Relaxed crystal structures

RbAgUSe3 (Cmcm), relaxed in r2SCAN+rVV10:
{"group": "Cmcm", "cell": {"a": 4.259, "b": 14.766, "c": 10.851}, "sites": [["Rb", "4c", 0, 0.2537, 0.25], ["Ag", "4c", 0, 0.5424, 0.25], ["U", "4a", 0, 0, 0], ["Se", "4c", 0, 0.9352, 0.25], ["Se", "8f", 0, 0.3728, 0.5408]]}

RbAgLa2Se4 (R3m), relaxed in r2SCAN+rVV10:
{"group": "R3m", "cell": {"a": 4.421, "c": 43.939}, "sites": [["Rb", "3a", 0, 0, 0], ["Ag", "3a", 0, 0, 0.1821], ["La", "3a", 0, 0, 0.4224], ["La", "3a", 0, 0, 0.5754], ["Se", "3a", 0, 0, 0.1237], ["Se", "3a", 0, 0, 0.2782], ["Se", "3a", 0, 0, 0.7176], ["Se", "3a", 0, 0, 0.8711]]}

RbAgAc2Se4 (R-3m), relaxed in r2SCAN+rVV10:
{"group": "R-3m", "cell": {"a": 4.552, "c": 41.994}, "sites": [["Rb", "3a", 0, 0, 0], ["Ag", "3b", 0, 0, 0.5], ["Ac", "6c", 0, 0, 0.2387], ["Se", "6c", 0, 0, 0.1335], ["Se", "6c", 0, 0, 0.3878]]}

RbAgPa2Se6 (P-31m), relaxed in r2SCAN+rVV10:
{"group": "P-31m", "cell": {"a": 7.06, "c": 7.825}, "sites": [["Rb", "1b", 0, 0, 0.5], ["Ag", "1a", 0, 0, 0], ["Pa", "2c", "1/3", "2/3", 0], ["Se", "6k", 0.356, 0, 0.2009]]}

RbNaPa2Se6 (P-31m), relaxed in r2SCAN+rVV10:
{"group": "P-31m", "cell": {"a": 7.194, "c": 7.73}, "sites": [["Rb", "1a", 0, 0, 0], ["Na", "1b", 0, 0, 0.5], ["Pa", "2d", "1/3", "2/3", 0.5], ["Se", "6k", 0.3637, 0, 0.2996]]}

AgAcSe2 (R-3m), relaxed in r2SCAN+rVV10:
{"group": "R-3m", "cell": {"a": 4.521, "c": 18.388}, "sites": [["Ag", "3a", 0, 0, 0], ["Ac", "3b", 0, 0, 0.5], ["Se", "6c", 0, 0, 0.2567]]}

RbAgNi4Se4 (P4/mmm), relaxed in r2SCAN+rVV10:
{"group": "P4/mmm", "cell": {"a": 3.713, "c": 13.685}, "sites": [["Rb", "1a", 0, 0, 0], ["Ag", "1d", 0.5, 0.5, 0.5], ["Ni", "4i", 0, 0.5, 0.2663], ["Se", "2h", 0.5, 0.5, 0.1596], ["Se", "2g", 0, 0, 0.3762]]}

RbAgLa2Se4 (R-3m), relaxed in r2SCAN:
{"group": "R-3m", "cell": {"a": 4.432, "c": 42.489}, "sites": [["Rb", "3a", 0, 0, 0], ["Ag", "3b", 0, 0, 0.5], ["La", "6c", 0, 0, 0.2392], ["Se", "6c", 0, 0, 0.1316], ["Se", "6c", 0, 0, 0.389]]}
